Relaxed structures from a DFT study of an O vacancy holding one H in amorphous InGaZnO4

They can include metastable forms and reference structures, such as a clean host or a free molecule. Learned potentials proposed many of the starting structures, and made any amorphous part.

A periodic cell (Ga24HIn24O95Zn24, charge +1), relaxed in r2SCAN:
168
Lattice="12.747 0 0 0 12.747 0 0 0 12.747" pbc="T T T"
O 6.687 2.96 0.043
O 2.581 4.363 0.018
In 8.582 1.837 0.118
In 7.046 10.242 0.146
O 3.797 7.051 0.24
O 9.887 3.434 0.258
O 6.766 5.781 0.328
O 10.389 6.962 0.332
O 8.327 12.336 0.289
Zn 5.083 2.045 0.548
O 5.996 8.425 0.584
Ga 10.051 11.514 0.61
O 11.347 0.087 0.72
O 9.052 9.674 0.691
In 3.383 11.624 0.667
In 0.163 3.169 0.81
O 0.984 6.738 1.116
O 1.545 12.588 1.15
Zn 3.906 8.729 1.332
O 12.548 10.268 1.446
O 3.992 0.819 1.512
Zn 3.387 4.056 1.744
Zn 6.963 7.183 1.709
Zn 6.677 4.328 1.847
Zn 10.122 3.971 2.068
O 8.059 1.769 2.193
O 1.81 2.938 2.211
O 5.069 3.278 2.198
Ga 10.321 6.95 2.155
Zn 12.47 12.19 2.208
Ga 2.205 1.1 2.379
O 11.62 2.719 2.39
O 7.046 10.41 2.354
O 3.914 10.463 2.418
In 7.82 12.504 2.511
O 11.261 5.484 2.648
O 9.679 11.484 2.553
O 8.533 7.298 2.754
O 8.331 4.442 2.901
In 8.955 9.436 2.873
O 3.425 7.821 3.015
O 10.906 8.473 2.993
In 1.496 6.859 3.111
Ga 12.376 9.539 3.12
O 6.161 6.084 3.202
Zn 5.113 1.599 3.285
O 3.001 5.21 3.342
Ga 5.502 10.656 3.348
O 0.612 0.832 3.476
O 5.939 12.459 3.616
Ga 4.439 6.433 3.714
O 3.249 1.457 3.993
O 1.092 8.794 3.987
O 12.002 11.124 3.973
Ga 11.934 2.144 4.114
Zn 2.985 9.617 4.13
In 8.336 2.631 4.154
Ga 7.998 5.881 4.21
In 2.296 3.427 4.405
O 8.396 0.324 4.608
In 11.424 5.231 4.713
O 5.133 9.493 4.695
In 10.089 11.757 4.67
O 10.289 3.301 4.776
O 6.386 2.012 4.87
O 0.543 6.246 4.886
O 8.962 9.856 4.901
O 9.684 6.364 5.004
O 2.345 11.398 5.003
Zn 0.413 12.336 4.964
O 0.309 3.425 5.064
O 11.313 0.773 5.194
Ga 3.234 0.225 5.377
Ga 6.662 0.193 5.42
O 7.645 4.457 5.53
O 4.424 6.897 5.483
O 3.849 3.662 5.758
O 7.343 7.183 5.83
Ga 5.737 8.196 5.859
O 4.856 12.436 5.997
In 0.566 7.905 6.132
In 9.493 8.176 6.074
O 11.537 8.909 6.12
Zn 5.781 3.306 6.155
O 2.226 1.168 6.612
Zn 9.619 3.832 6.63
Zn 3.776 5.492 6.59
O 2.254 8.977 6.74
O 10.161 11.668 6.779
O 11.456 4.913 6.894
Zn 1.9 10.83 6.86
O 0.22 11.927 6.871
Ga 0.216 3.818 7.046
Ga 7.343 5.657 7.067
Zn 11.708 10.474 7.159
O 7.151 12.285 7.163
In 10.902 0.846 7.33
O 1.955 4.516 7.262
O 5.651 4.903 7.34
O 9.331 2.127 7.579
O 12.586 2.112 7.632
O 5.505 8.809 7.563
O 5.114 1.895 7.68
In 3.119 2.744 7.683
Ga 8.62 11.37 7.764
O 8.363 9.545 7.907
Ga 1.052 0.514 8.045
O 10.103 7.257 8.003
In 5.183 12.37 8.022
O 8.687 4.787 8.081
O 0.297 7.16 8.294
In 3.623 8.774 8.328
O 3.515 6.601 8.357
Ga 11.519 5.982 8.507
O 2.302 11.863 8.488
O 7.002 6.796 8.785
Zn 9.941 8.989 8.961
O 0.106 4.461 9.062
In 1.734 5.742 9.088
O 11.659 9.911 9.069
In 5.234 5.718 9.23
O 12.079 0.291 9.251
O 1.862 1.783 9.313
In 6.767 8.975 9.341
O 4.751 10.696 9.267
O 9.532 11.858 9.302
Ga 5.468 2.335 9.435
In 8.76 2.865 9.452
O 3.988 3.656 9.455
In 8.873 6.332 9.641
Zn 0.258 8.549 9.76
O 2.176 9.312 9.8
O 5.484 0.55 9.95
In 12.589 2.479 9.915
O 6.743 3.502 9.876
Ga 11.355 11.501 10.076
Ga 2.083 11.159 10.176
O 10.678 3.057 10.279
O 10.871 5.979 10.274
O 8.796 8.329 10.461
O 5.124 7.94 10.564
O 7.01 10.704 10.745
Ga 5.196 11.657 10.837
Zn 8.363 12.205 10.795
O 8.388 1.358 10.873
O 2.006 6.692 10.919
O 8.626 4.782 11.041
Zn 2.529 1.321 11.093
O 0.463 11.295 11.112
O 5.207 5.227 11.24
O 3.186 12.216 11.248
Zn 3.724 3.87 11.347
Zn 3.214 8.373 11.27
Ga 10.523 4.439 11.522
O 12.341 8.377 11.59
O 10.479 10.871 11.608
Ga 6.929 4.396 11.654
H 3.924 2.178 11.806
O 0.718 1.889 11.865
In 10.224 8.731 11.963
Ga 5.473 6.936 12.185
O 12.272 4.656 12.281
Zn 0.18 0.039 12.371
Zn 12.233 6.589 12.504
Zn 0.67 9.72 12.608
Ga 2.224 6.148 12.658
O 2.667 9.655 12.69
O 5.34 11.449 12.652

A periodic cell (Ga24HIn24O95Zn24, charge +1), relaxed in HSE06:
168
Lattice="12.747 0 0 0 12.747 0 0 0 12.747" pbc="T T T"
O 6.693 2.96 0.04
O 2.63 4.374 0.013
In 8.572 1.835 0.125
O 3.795 7.068 0.192
In 7.033 10.242 0.151
O 9.869 3.429 0.257
O 6.741 5.767 0.332
O 8.312 12.336 0.311
O 10.392 6.996 0.35
Zn 5.072 2.042 0.54
O 6.004 8.418 0.575
Ga 10.031 11.517 0.612
O 11.345 0.062 0.734
O 9.043 9.687 0.687
In 3.388 11.622 0.665
In 0.15 3.157 0.808
O 1.002 6.714 1.129
O 1.56 12.594 1.138
Zn 3.905 8.727 1.321
O 3.997 0.803 1.529
O 12.594 10.257 1.474
Zn 6.958 7.164 1.71
Zn 3.375 4.054 1.759
Zn 6.676 4.309 1.832
Zn 10.114 3.974 2.063
O 8.066 1.758 2.196
O 1.801 2.931 2.199
O 5.062 3.267 2.183
Ga 10.304 6.962 2.168
Zn 12.485 12.17 2.206
Ga 2.209 1.101 2.374
O 11.624 2.73 2.391
O 7.044 10.407 2.354
O 3.925 10.46 2.416
In 7.823 12.501 2.518
O 9.667 11.476 2.56
O 11.227 5.492 2.662
O 8.524 7.312 2.756
O 8.312 4.436 2.915
In 8.949 9.441 2.871
O 3.423 7.802 2.996
O 10.898 8.485 2.993
In 1.5 6.857 3.117
Ga 12.373 9.534 3.135
O 6.153 6.089 3.216
Zn 5.109 1.595 3.287
O 2.993 5.204 3.362
Ga 5.508 10.65 3.353
O 0.616 0.828 3.464
O 5.952 12.448 3.621
Ga 4.433 6.431 3.723
O 3.241 1.465 4.001
O 1.096 8.786 3.987
O 11.995 11.118 3.982
Ga 11.949 2.145 4.103
In 8.337 2.626 4.145
Zn 2.977 9.631 4.104
Ga 7.972 5.873 4.22
In 2.306 3.421 4.416
O 8.401 0.323 4.601
In 11.402 5.23 4.713
O 5.135 9.49 4.699
In 10.087 11.756 4.663
O 10.274 3.306 4.78
O 6.398 2.015 4.861
O 0.511 6.262 4.872
O 8.98 9.845 4.897
O 9.662 6.355 5.004
O 2.352 11.415 5.007
Zn 0.411 12.337 4.954
O 0.327 3.416 5.061
O 11.309 0.781 5.173
Ga 3.244 0.235 5.388
Ga 6.668 0.202 5.41
O 7.611 4.456 5.545
O 4.412 6.897 5.485
O 3.851 3.664 5.77
O 7.332 7.181 5.835
Ga 5.728 8.19 5.864
O 4.866 12.453 6.004
In 0.556 7.902 6.129
In 9.505 8.166 6.054
O 11.539 8.904 6.13
Zn 5.79 3.322 6.159
O 2.25 1.163 6.637
Zn 9.614 3.829 6.642
Zn 3.786 5.49 6.608
O 2.212 8.987 6.76
O 10.16 11.683 6.767
O 11.466 4.909 6.883
Zn 1.888 10.848 6.852
O 0.208 11.945 6.861
Ga 0.224 3.815 7.046
Ga 7.344 5.663 7.08
O 7.166 12.297 7.148
Zn 11.699 10.484 7.156
In 10.923 0.847 7.301
O 1.962 4.503 7.277
O 5.645 4.937 7.385
O 9.366 2.122 7.6
O 12.591 2.109 7.624
O 5.482 8.774 7.578
O 5.134 1.909 7.674
In 3.131 2.741 7.696
Ga 8.626 11.376 7.753
O 8.347 9.562 7.909
O 10.099 7.257 7.984
In 5.225 12.394 8.016
Ga 1.049 0.513 8.05
O 8.685 4.793 8.082
O 0.287 7.154 8.291
In 3.599 8.794 8.312
O 3.483 6.622 8.364
Ga 11.511 5.979 8.491
O 2.257 11.846 8.501
O 7.035 6.826 8.786
Zn 9.932 8.985 8.947
O 0.107 4.451 9.051
In 1.712 5.746 9.081
O 11.653 9.914 9.063
O 12.068 0.292 9.242
In 5.231 5.846 9.227
O 4.761 10.723 9.236
O 1.847 1.784 9.316
In 6.776 8.986 9.33
O 9.529 11.837 9.295
Ga 5.482 2.349 9.426
In 8.788 2.822 9.468
O 4.003 3.618 9.461
In 8.886 6.329 9.639
Zn 0.248 8.552 9.761
O 2.186 9.31 9.807
O 5.491 0.556 9.94
In 12.586 2.473 9.902
O 6.801 3.442 9.9
Ga 11.344 11.5 10.067
Ga 2.07 11.155 10.186
O 10.689 3.056 10.288
O 10.873 5.963 10.253
O 5.141 7.922 10.545
O 8.827 8.322 10.46
O 7.002 10.686 10.751
Ga 5.188 11.661 10.82
Zn 8.375 12.176 10.8
O 8.445 1.327 10.896
O 1.994 6.666 10.915
Zn 2.516 1.316 11.09
O 8.636 4.813 11.058
O 0.454 11.297 11.116
O 5.253 5.239 11.191
O 3.183 12.212 11.243
Zn 3.76 3.902 11.333
Zn 3.209 8.36 11.268
Ga 10.521 4.435 11.525
Ga 6.946 4.385 11.638
O 12.333 8.383 11.595
O 10.468 10.881 11.607
H 3.931 2.18 11.813
O 0.698 1.895 11.864
In 10.22 8.744 11.967
Ga 5.485 6.934 12.179
O 12.253 4.658 12.313
Zn 0.172 0.041 12.377
Zn 12.227 6.597 12.536
Zn 0.671 9.725 12.61
O 5.329 11.435 12.632
Ga 2.228 6.141 12.653
O 2.674 9.662 12.688
